Relaxed structures: SrPt2Zn3

In SrPt2Zn3, one Sr atom in 6 was replaced by Zr or La. All runs used one cell of 36 atoms, in which the atoms and the lattice relaxed.

SrPt2Zn3 (P6/mmm), relaxed in r2SCAN+D3(BJ):
{"group": "P6/mmm", "cell": {"a": 5.529, "c": 4.076}, "sites": [["Pt", "2c", "1/3", "2/3", 0], ["Sr", "1a", 0, 0, 0], ["Zn", "3g", 0, 0.5, 0.5]]}

SrPt2Zn3 (P6/mmm), relaxed in HSE12:
{"group": "P6/mmm", "cell": {"a": 5.606, "c": 4.114}, "sites": [["Pt", "2c", "1/3", "2/3", 0], ["Sr", "1a", 0, 0, 0], ["Zn", "3g", 0, 0.5, 0.5]]}

SrPt2Zn3 (P6/mmm), relaxed in HSE06:
{"group": "P6/mmm", "cell": {"a": 5.609, "c": 4.115}, "sites": [["Pt", "2c", "1/3", "2/3", 0], ["Sr", "1a", 0, 0, 0], ["Zn", "3g", 0, 0.5, 0.5]]}

Zr substituting for Sr in SrPt2Zn3 (P6/mmm), 1 in 6, relaxed in r2SCAN:
{"group": "R-3m", "cell": {"a": 9.497, "c": 24.792}, "sites": [["Pt", "18f", 0, 0.317, 0], ["Pt", "18g", 0, 0.33, 0.5], ["Sr", "3b", 0, 0, 0.5], ["Sr", "6c", 0, 0, 0.1662], ["Sr", "6c", 0, 0, 0.3328], ["Zn", "18h", 0.0018, 0.5009, 0.0811], ["Zn", "18h", 0.0081, 0.5041, 0.7509], ["Zn", "18h", 0.0096, 0.5048, 0.5818], ["Zr", "3a", 0, 0, 0]]}

Zr substituting for Sr in SrPt2Zn3 (P6/mmm), 1 in 6, relaxed in PBEsol:
{"group": "R-3m", "cell": {"a": 9.403, "c": 24.776}, "sites": [["Pt", "18f", 0, 0.3168, 0], ["Pt", "18g", 0, 0.33, 0.5], ["Sr", "3b", 0, 0, 0.5], ["Sr", "6c", 0, 0, 0.1666], ["Sr", "6c", 0, 0, 0.333], ["Zn", "18h", 0.0017, 0.5009, 0.081], ["Zn", "18h", 0.0079, 0.504, 0.7509], ["Zn", "18h", 0.0092, 0.5046, 0.5817], ["Zr", "3a", 0, 0, 0]]}

Zr substituting for Sr in SrPt2Zn3 (P6/mmm), 1 in 6, relaxed in r2SCAN+D3(BJ):
{"group": "R-3m", "cell": {"a": 9.416, "c": 24.736}, "sites": [["Pt", "18f", 0, 0.3184, 0], ["Pt", "18g", 0, 0.3303, 0.5], ["Sr", "3b", 0, 0, 0.5], ["Sr", "6c", 0, 0, 0.1664], ["Sr", "6c", 0, 0, 0.3329], ["Zn", "18h", 0.0016, 0.5008, 0.0813], ["Zn", "18h", 0.0082, 0.5041, 0.7508], ["Zn", "18h", 0.0095, 0.5047, 0.5819], ["Zr", "3a", 0, 0, 0]]}

Zr substituting for Sr in SrPt2Zn3 (P6/mmm), 1 in 6, relaxed in HSE12:
{"group": "R-3m", "cell": {"a": 9.554, "c": 24.894}, "sites": [["Pt", "18f", 0, 0.3159, 0], ["Pt", "18g", 0, 0.3299, 0.5], ["Sr", "3b", 0, 0, 0.5], ["Sr", "6c", 0, 0, 0.1659], ["Sr", "6c", 0, 0, 0.3327], ["Zn", "18h", 0.0017, 0.5008, 0.0811], ["Zn", "18h", 0.0088, 0.5044, 0.7509], ["Zn", "18h", 0.0101, 0.5051, 0.5817], ["Zr", "3a", 0, 0, 0]]}

Zr substituting for Sr in SrPt2Zn3 (P6/mmm), 1 in 6, relaxed in HSE06:
{"group": "R-3m", "cell": {"a": 9.556, "c": 24.92}, "sites": [["Pt", "18f", 0, 0.3155, 0], ["Pt", "18g", 0, 0.3299, 0.5], ["Sr", "3b", 0, 0, 0.5], ["Sr", "6c", 0, 0, 0.1661], ["Sr", "6c", 0, 0, 0.3327], ["Zn", "18h", 0.0017, 0.5009, 0.081], ["Zn", "18h", 0.0085, 0.5043, 0.751], ["Zn", "18h", 0.0099, 0.5049, 0.5817], ["Zr", "3a", 0, 0, 0]]}

La substituting for Sr in SrPt2Zn3 (P6/mmm), 1 in 6, relaxed in r2SCAN:
{"group": "R-3m", "cell": {"a": 9.626, "c": 24.628}, "sites": [["La", "3a", 0, 0, 0], ["Pt", "18f", 0, 0.3293, 0], ["Pt", "18g", 0, 0.3317, 0.5], ["Sr", "3b", 0, 0, 0.5], ["Sr", "6c", 0, 0, 0.167], ["Sr", "6c", 0, 0, 0.3333], ["Zn", "18h", 0.0007, 0.5004, 0.0827], ["Zn", "18h", 0.0019, 0.501, 0.7505], ["Zn", "18h", 0.0028, 0.5014, 0.5825]]}

La substituting for Sr in SrPt2Zn3 (P6/mmm), 1 in 6, relaxed in PBEsol:
{"group": "R-3m", "cell": {"a": 9.519, "c": 24.631}, "sites": [["La", "3a", 0, 0, 0], ["Pt", "18f", 0, 0.3289, 0], ["Pt", "18g", 0, 0.3318, 0.5], ["Sr", "3b", 0, 0, 0.5], ["Sr", "6c", 0, 0, 0.167], ["Sr", "6c", 0, 0, 0.3333], ["Zn", "18h", 0.0007, 0.5003, 0.0827], ["Zn", "18h", 0.0019, 0.5009, 0.7505], ["Zn", "18h", 0.0027, 0.5014, 0.5825]]}

La substituting for Sr in SrPt2Zn3 (P6/mmm), 1 in 6, relaxed in r2SCAN+D3(BJ):
{"group": "R-3m", "cell": {"a": 9.541, "c": 24.587}, "sites": [["La", "3a", 0, 0, 0], ["Pt", "18f", 0, 0.3298, 0], ["Pt", "18g", 0, 0.3319, 0.5], ["Sr", "3b", 0, 0, 0.5], ["Sr", "6c", 0, 0, 0.167], ["Sr", "6c", 0, 0, 0.3333], ["Zn", "18h", 0.0006, 0.5003, 0.0828], ["Zn", "18h", 0.0018, 0.5009, 0.7504], ["Zn", "18h", 0.0026, 0.5013, 0.5826]]}

La substituting for Sr in SrPt2Zn3 (P6/mmm), 1 in 6, relaxed in HSE12:
{"group": "R-3m", "cell": {"a": 9.685, "c": 24.749}, "sites": [["La", "3a", 0, 0, 0], ["Pt", "18f", 0, 0.3289, 0], ["Pt", "18g", 0, 0.3317, 0.5], ["Sr", "3b", 0, 0, 0.5], ["Sr", "6c", 0, 0, 0.167], ["Sr", "6c", 0, 0, 0.3333], ["Zn", "18h", 0.0008, 0.5004, 0.0827], ["Zn", "18h", 0.0028, 0.5014, 0.7505], ["Zn", "18h", 0.0037, 0.5018, 0.5826]]}

La substituting for Sr in SrPt2Zn3 (P6/mmm), 1 in 6, relaxed in HSE06:
{"group": "R-3m", "cell": {"a": 9.687, "c": 24.765}, "sites": [["La", "3a", 0, 0, 0], ["Pt", "18f", 0, 0.3287, 0], ["Pt", "18g", 0, 0.3316, 0.5], ["Sr", "3b", 0, 0, 0.5], ["Sr", "6c", 0, 0, 0.167], ["Sr", "6c", 0, 0, 0.3333], ["Zn", "18h", 0.0008, 0.5004, 0.0827], ["Zn", "18h", 0.0026, 0.5013, 0.7505], ["Zn", "18h", 0.0035, 0.5018, 0.5825]]}
